Relaxed structures from a DFT study of the fcc Rh(111) / Pd3Si-terminated Fe2P-type Pd2Si(0001) junction

They can include metastable forms and reference structures, such as a clean host or a free molecule. Learned potentials proposed many of the starting structures, and made any amorphous part.

The stack (Pd63Rh80Si30), relaxed in r2SCAN under constraints:
173
Lattice="10.9795 0 0 -5.4897 9.5085 0 0 0 36" pbc="T T F"
Rh 0 1.585 6.5
Rh 2.745 1.585 6.5
Rh 5.49 1.585 6.5
Rh 8.235 1.585 6.5
Rh -1.372 3.962 6.5
Rh 1.372 3.962 6.5
Rh 4.117 3.962 6.5
Rh 6.862 3.962 6.5
Rh -2.745 6.339 6.5
Rh 0 6.339 6.5
Rh 2.745 6.339 6.5
Rh 5.49 6.339 6.5
Rh -4.117 8.716 6.5
Rh -1.372 8.716 6.5
Rh 1.372 8.716 6.5
Rh 4.117 8.716 6.5
Rh 1.372 0.792 8.669
Rh 4.117 0.792 8.669
Rh 6.862 0.792 8.669
Rh 9.607 0.792 8.669
Rh 0 3.17 8.669
Rh 2.745 3.17 8.669
Rh 5.49 3.17 8.669
Rh 8.235 3.17 8.669
Rh -1.372 5.547 8.669
Rh 1.372 5.547 8.669
Rh 4.117 5.547 8.669
Rh 6.862 5.547 8.669
Rh -2.745 7.924 8.669
Rh 0 7.924 8.669
Rh 2.745 7.924 8.669
Rh 5.49 7.924 8.669
Rh 5.486 -0.001 10.802
Rh -1.37 2.378 10.813
Rh 1.368 2.383 10.838
Rh 4.104 2.378 10.8
Rh 6.862 2.392 10.793
Rh -2.74 4.755 10.819
Rh 0.005 4.755 10.823
Rh 2.733 4.751 10.814
Rh 5.482 4.754 10.814
Rh -1.373 7.13 10.819
Rh 1.373 7.129 10.823
Rh 4.116 7.127 10.819
Rh 6.859 7.114 10.821
Rh -5.484 9.505 10.821
Rh -2.754 9.506 10.822
Rh 2.747 9.502 10.801
Rh 5.495 1.604 12.931
Rh 8.22 1.581 12.945
Rh 0 1.587 13.009
Rh 2.735 1.587 12.997
Rh -1.371 3.963 12.995
Rh 1.363 3.959 13.038
Rh 4.104 3.963 12.98
Rh 6.859 3.982 12.987
Rh -2.741 6.33 13.017
Rh -0.001 6.338 13.007
Rh 2.737 6.325 12.992
Rh 5.477 6.329 13.019
Rh -4.115 8.673 12.995
Rh -1.363 8.725 12.981
Rh 1.367 8.717 12.972
Rh 4.118 8.713 12.982
Rh 4.163 0.842 15.053
Rh 6.817 0.803 15.118
Rh 9.562 0.789 15.058
Rh 8.232 3.147 15.11
Rh 5.449 3.206 15.114
Rh 4.098 5.533 15.132
Rh -1.353 5.554 15.13
Rh 1.373 5.592 15.144
Rh -2.697 7.916 15.142
Rh 1.365 0.733 15.154
Rh 2.74 3.178 15.234
Rh 0.005 7.943 15.197
Rh 2.755 7.926 15.15
Rh 5.458 7.912 15.182
Rh -0.001 3.157 15.256
Rh 6.857 5.61 15.268
Si 6.835 3.948 16.937
Si 1.481 8.693 16.991
Si 1.494 1.964 17.073
Pd 3.182 0.104 17.306
Pd 8.195 1.503 17.313
Pd 10.666 0.186 17.355
Pd 5.355 1.829 17.396
Pd -1.606 4.03 17.385
Pd 3.628 6.811 17.4
Pd 1.469 4.338 17.451
Pd -0.836 6.867 17.476
Pd -3.995 7.345 17.461
Pd 5.549 5.46 18.825
Pd 2.989 2.495 19.009
Si 3.245 4.933 18.999
Si 5.157 7.879 18.996
Pd 0.076 9.03 19.015
Pd 0.081 2.515 19.09
Pd 1.434 6.522 19.101
Si -2.166 8.05 19.149
Pd 2.959 8.909 19.091
Pd 7.029 3.18 19.233
Si -0.346 4.965 19.185
Pd 1.464 0.006 19.348
Pd -2.637 5.746 19.265
Si 8.906 1.714 19.52
Si 5.153 1.776 19.717
Pd 3.699 6.756 20.843
Si 1.511 1.756 20.931
Pd 4.647 3.826 20.906
Pd 1.553 4.238 20.865
Si 6.877 4.922 20.922
Pd -0.704 6.919 20.928
Si 1.521 8.058 20.904
Pd 3.648 0.372 20.988
Pd 10.297 0.44 21.031
Pd 7.065 1.007 21.028
Pd -1.737 3.724 20.968
Pd 6.701 7.344 20.95
Pd 6.979 3.221 22.72
Pd -2.581 5.734 22.741
Pd 1.485 6.392 22.731
Pd 1.5 0.049 22.773
Si 8.837 1.703 22.836
Pd 2.951 2.536 22.755
Pd 0.077 2.568 22.767
Si -0.346 4.907 22.783
Si 3.288 4.89 22.829
Pd 5.515 5.683 22.82
Si -2.16 8.049 22.823
Si 5.161 8.026 22.824
Pd 2.949 8.841 22.786
Pd 0.073 8.887 22.787
Si 5.161 1.707 22.879
Pd 3.668 0.455 24.591
Pd 10.305 0.455 24.591
Pd 6.986 1.046 24.591
Si 1.496 1.709 24.591
Pd -1.822 3.625 24.591
Pd 4.815 3.625 24.591
Pd 1.497 4.216 24.591
Si 6.986 4.878 24.591
Pd -0.674 6.794 24.591
Pd 3.667 6.794 24.591
Pd -3.993 7.385 24.591
Si 1.497 8.048 24.591
Pd 1.497 0.045 26.401
Si 5.156 1.709 26.401
Si 8.816 1.709 26.401
Pd 0.055 2.541 26.401
Pd 2.938 2.541 26.401
Pd 6.986 3.214 26.401
Si -0.333 4.878 26.401
Si 3.326 4.878 26.401
Pd -2.552 5.711 26.401
Pd 5.545 5.711 26.401
Pd 1.497 6.384 26.401
Si -2.163 8.048 26.401
Si 5.156 8.048 26.401
Pd 0.055 8.88 26.401
Pd 2.938 8.88 26.401
Pd 3.668 0.455 28.212
Pd 10.305 0.455 28.212
Pd 6.986 1.046 28.212
Si 1.496 1.709 28.212
Pd -1.822 3.625 28.212
Pd 4.815 3.625 28.212
Pd 1.497 4.216 28.212
Si 6.986 4.878 28.212
Pd -0.674 6.794 28.212
Pd 3.667 6.794 28.212
Pd -3.993 7.385 28.212
Si 1.497 8.048 28.212

The stack (Pd65Rh79Si31), relaxed in r2SCAN under constraints:
175
Lattice="10.9795 0 0 -5.4897 9.5085 0 0 0 36" pbc="T T F"
Rh 0 1.585 6.5
Rh 2.745 1.585 6.5
Rh 5.49 1.585 6.5
Rh 8.235 1.585 6.5
Rh -1.372 3.962 6.5
Rh 1.372 3.962 6.5
Rh 4.117 3.962 6.5
Rh 6.862 3.962 6.5
Rh -2.745 6.339 6.5
Rh 0 6.339 6.5
Rh 2.745 6.339 6.5
Rh 5.49 6.339 6.5
Rh -4.117 8.716 6.5
Rh -1.372 8.716 6.5
Rh 1.372 8.716 6.5
Rh 4.117 8.716 6.5
Rh 1.372 0.792 8.669
Rh 4.117 0.792 8.669
Rh 6.862 0.792 8.669
Rh 9.607 0.792 8.669
Rh 0 3.17 8.669
Rh 2.745 3.17 8.669
Rh 5.49 3.17 8.669
Rh 8.235 3.17 8.669
Rh -1.372 5.547 8.669
Rh 1.372 5.547 8.669
Rh 4.117 5.547 8.669
Rh 6.862 5.547 8.669
Rh -2.745 7.924 8.669
Rh 0 7.924 8.669
Rh 2.745 7.924 8.669
Rh 5.49 7.924 8.669
Rh 1.368 2.373 10.799
Rh 4.113 2.379 10.809
Rh 6.853 2.383 10.809
Rh 9.601 2.38 10.804
Rh -0.019 4.752 10.811
Rh 2.744 4.752 10.805
Rh 5.493 4.756 10.812
Rh 8.222 4.764 10.82
Rh -4.116 7.135 10.817
Rh -1.376 7.125 10.822
Rh 1.377 7.127 10.821
Rh 4.114 7.13 10.817
Rh -2.742 9.505 10.8
Rh 0 9.502 10.818
Rh 2.738 9.506 10.829
Rh 5.481 9.495 10.8
Rh 0.014 1.553 12.938
Rh 2.737 1.588 12.964
Rh 5.461 1.583 12.976
Rh 8.227 1.598 12.954
Rh -1.412 3.998 12.993
Rh 1.347 3.978 12.958
Rh 4.123 3.991 12.978
Rh 6.875 3.978 13.016
Rh -2.732 6.336 13.038
Rh -0.01 6.311 13.003
Rh 2.75 6.344 13.007
Rh 5.504 6.339 12.988
Rh -4.114 8.71 12.965
Rh -1.357 8.691 12.987
Rh 1.385 8.696 13.012
Rh 4.093 8.703 13.008
Rh -0.057 3.134 15.02
Rh 1.375 0.789 15.121
Rh 4.078 0.777 15.119
Rh 6.844 0.889 15.091
Rh 9.594 0.876 15.096
Rh 2.766 3.196 15.083
Rh 1.362 5.514 15.124
Rh 4.147 5.532 15.113
Rh -0.053 7.879 15.137
Rh 5.549 7.945 15.107
Rh 5.464 3.193 15.154
Rh 8.182 3.162 15.167
Rh -2.736 7.984 15.177
Rh 6.85 5.552 15.278
Rh 2.751 7.882 15.389
Si 1.117 3.82 16.869
Pd -1.285 4.77 16.85
Si 1.212 8.929 16.879
Si 4.281 8.965 16.901
Si -2.857 6.533 17.054
Pd 2.735 1.765 17.27
Pd 5.458 1.506 17.377
Pd -0.089 1.764 17.411
Pd 4.924 6.739 17.42
Pd 8.2 1.482 17.508
Pd 3.162 4.678 17.518
Pd 0.958 6.625 17.477
Pd 6.228 4.199 17.607
Pd -1.271 8.52 17.555
Pd -4.145 8.73 17.572
Pd 8.45 3.769 19.24
Si 6.612 2.258 19.332
Pd 1.448 3.117 19.322
Pd -1.157 6.263 19.28
Pd 7.022 6.329 19.278
Pd 1.364 9.288 19.287
Pd 4.424 9.358 19.292
Pd 4.336 3.009 19.368
Si 4.795 5.33 19.385
Pd 2.948 6.882 19.373
Pd 2.915 0.506 19.585
Si -0.803 2.246 19.592
Si 1.088 5.42 19.552
Si -0.776 8.546 19.879
Si -4.409 8.591 19.924
Pd 8.303 1.518 21.084
Pd 6.241 4.168 21.117
Si -2.568 5.342 21.108
Si 2.912 8.531 21.114
Pd 0.662 1.133 21.225
Pd 5.206 1.094 21.211
Si 2.937 2.283 21.183
Pd -0.401 4.163 21.16
Pd 2.96 4.723 21.199
Pd 0.784 7.231 21.22
Pd 5.045 7.182 21.199
Pd -2.577 7.804 21.321
Pd 2.914 0.548 22.975
Pd 4.369 3.045 23.03
Pd 1.487 3.064 23.031
Pd 8.407 3.697 22.971
Pd -1.123 6.179 23.031
Pd 6.963 6.172 23.023
Pd 2.923 6.895 23.026
Pd 1.483 9.359 23.001
Pd 4.356 9.377 22.967
Si -0.746 2.215 23.114
Si 6.589 2.201 23.083
Si 1.102 5.383 23.102
Si 4.741 5.369 23.078
Si -4.412 8.525 23.128
Si -0.741 8.539 23.113
Pd 0.749 0.947 24.833
Pd 5.091 0.947 24.833
Pd 8.409 1.537 24.833
Si 2.92 2.2 24.833
Pd -0.399 4.116 24.833
Pd 6.238 4.116 24.833
Pd 2.92 4.707 24.833
Si -2.57 5.37 24.833
Pd 0.749 7.286 24.833
Pd 5.091 7.286 24.833
Pd -2.57 7.876 24.833
Si 2.92 8.539 24.833
Pd 2.92 0.536 26.643
Si -0.74 2.2 26.643
Si 6.579 2.2 26.643
Pd 1.478 3.032 26.643
Pd 4.361 3.032 26.643
Pd 8.409 3.705 26.643
Si 1.09 5.37 26.643
Si 4.749 5.37 26.643
Pd -1.129 6.202 26.643
Pd 6.968 6.202 26.643
Pd 2.92 6.875 26.643
Si -4.4 8.539 26.643
Si -0.74 8.539 26.643
Pd 1.478 9.371 26.643
Pd 4.361 9.371 26.643
Pd 0.749 0.947 28.454
Pd 5.091 0.947 28.454
Pd 8.409 1.537 28.454
Si 2.92 2.2 28.454
Pd -0.399 4.116 28.454
Pd 6.238 4.116 28.454
Pd 2.92 4.707 28.454
Si -2.57 5.37 28.454
Pd 0.749 7.286 28.454
Pd 5.091 7.286 28.454
Pd -2.57 7.876 28.454
Si 2.92 8.539 28.454

One of the parted halves (Rh80), relaxed in r2SCAN with the first 32 atoms held:
80
Lattice="10.9795 0 0 -5.4897 9.5085 0 0 0 36" pbc="T T F"
Rh 0 1.585 6.5
Rh 2.745 1.585 6.5
Rh 5.49 1.585 6.5
Rh 8.235 1.585 6.5
Rh -1.372 3.962 6.5
Rh 1.372 3.962 6.5
Rh 4.117 3.962 6.5
Rh 6.862 3.962 6.5
Rh -2.745 6.339 6.5
Rh 0 6.339 6.5
Rh 2.745 6.339 6.5
Rh 5.49 6.339 6.5
Rh -4.117 8.716 6.5
Rh -1.372 8.716 6.5
Rh 1.372 8.716 6.5
Rh 4.117 8.716 6.5
Rh 1.372 0.792 8.669
Rh 4.117 0.792 8.669
Rh 6.862 0.792 8.669
Rh 9.607 0.792 8.669
Rh 0 3.17 8.669
Rh 2.745 3.17 8.669
Rh 5.49 3.17 8.669
Rh 8.235 3.17 8.669
Rh -1.372 5.547 8.669
Rh 1.372 5.547 8.669
Rh 4.117 5.547 8.669
Rh 6.862 5.547 8.669
Rh -2.745 7.924 8.669
Rh 0 7.924 8.669
Rh 2.745 7.924 8.669
Rh 5.49 7.924 8.669
Rh 2.742 0.001 10.826
Rh 5.487 0.002 10.827
Rh 8.232 0.001 10.828
Rh 10.977 0.002 10.827
Rh 1.37 2.379 10.827
Rh 4.115 2.378 10.827
Rh 6.859 2.378 10.827
Rh 9.605 2.378 10.827
Rh -0.002 4.755 10.827
Rh 2.742 4.755 10.827
Rh 5.487 4.756 10.827
Rh 8.232 4.755 10.827
Rh -1.376 7.133 10.827
Rh 1.369 7.133 10.827
Rh 4.115 7.133 10.827
Rh 6.86 7.131 10.827
Rh -0.005 1.586 12.992
Rh 2.741 1.586 12.992
Rh 5.486 1.587 12.993
Rh 8.231 1.586 12.993
Rh -1.377 3.964 12.992
Rh 1.369 3.964 12.993
Rh 4.113 3.964 12.993
Rh 6.858 3.964 12.993
Rh -2.749 6.341 12.993
Rh -0.004 6.341 12.992
Rh 2.74 6.341 12.992
Rh 5.486 6.341 12.992
Rh -4.121 8.717 12.992
Rh -1.377 8.719 12.992
Rh 1.369 8.719 12.993
Rh 4.112 8.718 12.993
Rh 1.369 0.794 15.109
Rh 4.114 0.794 15.11
Rh 6.859 0.793 15.112
Rh 9.604 0.794 15.113
Rh -0.002 3.171 15.11
Rh 2.741 3.171 15.111
Rh 5.487 3.171 15.112
Rh 8.232 3.171 15.112
Rh -1.376 5.548 15.111
Rh 1.369 5.547 15.11
Rh 4.115 5.548 15.11
Rh 6.86 5.549 15.11
Rh -2.748 7.925 15.112
Rh -0.002 7.926 15.112
Rh 2.741 7.926 15.113
Rh 5.486 7.924 15.111

One of the parted halves (Rh80, net moment 19.5 μB), relaxed in r2SCAN with the first 32 atoms held:
80
Lattice="10.9795 0 0 -5.4897 9.5085 0 0 0 36" pbc="T T F"
Rh 0 1.585 6.5
Rh 2.745 1.585 6.5
Rh 5.49 1.585 6.5
Rh 8.235 1.585 6.5
Rh -1.372 3.962 6.5
Rh 1.372 3.962 6.5
Rh 4.117 3.962 6.5
Rh 6.862 3.962 6.5
Rh -2.745 6.339 6.5
Rh 0 6.339 6.5
Rh 2.745 6.339 6.5
Rh 5.49 6.339 6.5
Rh -4.117 8.716 6.5
Rh -1.372 8.716 6.5
Rh 1.372 8.716 6.5
Rh 4.117 8.716 6.5
Rh 1.372 0.792 8.669
Rh 4.117 0.792 8.669
Rh 6.862 0.792 8.669
Rh 9.607 0.792 8.669
Rh 0 3.17 8.669
Rh 2.745 3.17 8.669
Rh 5.49 3.17 8.669
Rh 8.235 3.17 8.669
Rh -1.372 5.547 8.669
Rh 1.372 5.547 8.669
Rh 4.117 5.547 8.669
Rh 6.862 5.547 8.669
Rh -2.745 7.924 8.669
Rh 0 7.924 8.669
Rh 2.745 7.924 8.669
Rh 5.49 7.924 8.669
Rh 2.743 0 10.828
Rh 5.489 0.001 10.829
Rh 8.233 0 10.829
Rh 10.978 0.001 10.828
Rh 1.371 2.378 10.828
Rh 4.116 2.378 10.828
Rh 6.861 2.378 10.829
Rh 9.605 2.378 10.828
Rh -2.746 4.755 10.828
Rh -0.001 4.755 10.828
Rh 2.743 4.755 10.828
Rh 5.488 4.755 10.828
Rh -4.119 7.132 10.829
Rh -1.374 7.132 10.829
Rh 1.371 7.132 10.829
Rh 4.116 7.132 10.829
Rh -0.003 1.586 12.992
Rh 2.742 1.586 12.992
Rh 5.487 1.586 12.993
Rh 8.232 1.586 12.993
Rh -1.376 3.963 12.992
Rh 1.37 3.963 12.992
Rh 4.114 3.963 12.993
Rh 6.859 3.963 12.993
Rh -2.748 6.34 12.992
Rh -0.003 6.34 12.992
Rh 2.742 6.34 12.993
Rh 5.487 6.34 12.992
Rh -4.12 8.717 12.992
Rh -1.375 8.717 12.993
Rh 1.37 8.717 12.993
Rh 4.114 8.717 12.993
Rh 1.368 0.793 15.114
Rh 4.114 0.793 15.114
Rh 6.858 0.793 15.115
Rh 9.603 0.793 15.115
Rh -0.004 3.17 15.114
Rh 2.741 3.17 15.115
Rh 5.486 3.17 15.115
Rh 8.231 3.17 15.115
Rh -1.376 5.547 15.114
Rh 1.369 5.547 15.114
Rh 4.114 5.547 15.114
Rh 6.859 5.547 15.114
Rh -2.748 7.924 15.115
Rh -0.004 7.924 15.115
Rh 2.741 7.924 15.115
Rh 5.486 7.924 15.114

One of the parted halves (Pd63Si30), relaxed in r2SCAN with the first 39 atoms held:
93
Lattice="10.9795 0 0 -5.4897 9.5085 0 0 0 36" pbc="T T F"
Pd 0.581 0.95 24.871
Pd 4.923 0.95 24.871
Pd 8.241 1.541 24.871
Si 2.752 2.203 24.871
Pd -0.567 4.12 24.871
Pd 6.07 4.12 24.871
Pd 2.752 4.71 24.871
Si -2.738 5.373 24.871
Pd 0.581 7.289 24.871
Pd 4.923 7.289 24.871
Pd -2.738 7.88 24.871
Si 2.752 8.543 24.871
Pd 2.752 0.539 26.682
Si -0.908 2.203 26.682
Si 6.411 2.203 26.682
Pd 1.31 3.036 26.682
Pd 4.193 3.036 26.682
Pd 8.241 3.709 26.682
Si 0.922 5.373 26.682
Si 4.581 5.373 26.682
Pd -1.297 6.205 26.682
Pd 6.8 6.205 26.682
Pd 2.752 6.878 26.682
Si -4.568 8.543 26.682
Si -0.908 8.543 26.682
Pd 1.31 9.375 26.682
Pd 4.193 9.375 26.682
Pd 0.581 0.95 28.492
Pd 4.923 0.95 28.492
Pd 8.241 1.541 28.492
Si 2.752 2.203 28.492
Pd -0.567 4.12 28.492
Pd 6.07 4.12 28.492
Pd 2.752 4.71 28.492
Si -2.738 5.373 28.492
Pd 0.581 7.289 28.492
Pd 4.923 7.289 28.492
Pd -2.738 7.88 28.492
Si 2.752 8.543 28.492
Si 2.751 2.202 17.645
Si -2.739 5.372 17.644
Si 2.751 8.541 17.644
Pd 4.748 0.822 17.677
Pd 0.557 1.166 17.677
Pd 8.439 1.452 17.676
Pd -0.742 3.991 17.677
Pd 6.046 4.336 17.677
Pd 2.949 4.621 17.677
Pd 4.748 7.161 17.677
Pd 0.556 7.505 17.677
Pd -2.541 7.791 17.676
Si 6.412 2.203 18.728
Si 0.922 5.373 18.729
Si -4.568 8.542 18.729
Pd 2.634 0.498 19.445
Si -0.908 2.204 19.385
Pd 4.287 2.953 19.446
Pd 1.335 3.158 19.447
Pd 8.124 3.668 19.445
Si 4.582 5.373 19.385
Pd -1.203 6.123 19.445
Pd 6.825 6.327 19.447
Pd 2.634 6.837 19.445
Si -0.908 8.543 19.385
Pd 4.287 9.292 19.446
Pd 1.335 9.497 19.447
Si 2.752 2.202 21.226
Si -2.738 5.371 21.226
Si 2.752 8.541 21.226
Pd 4.829 0.803 21.265
Pd 0.501 1.102 21.265
Pd 8.415 1.534 21.264
Pd -0.661 3.973 21.264
Pd 5.991 4.272 21.265
Pd 2.925 4.703 21.264
Pd 4.829 7.142 21.264
Pd 0.501 7.441 21.265
Pd -2.565 7.873 21.264
Si 6.411 2.202 22.809
Si 0.921 5.372 22.809
Si -4.569 8.541 22.808
Pd 2.704 0.537 23.062
Si -0.908 2.205 23.113
Pd 4.218 2.994 23.061
Pd 1.334 3.078 23.061
Pd 8.193 3.707 23.062
Si 4.582 5.374 23.113
Pd -1.271 6.163 23.061
Pd 6.824 6.247 23.062
Pd 2.704 6.876 23.062
Si -0.908 8.544 23.113
Pd 4.218 9.333 23.061
Pd 1.335 9.417 23.061
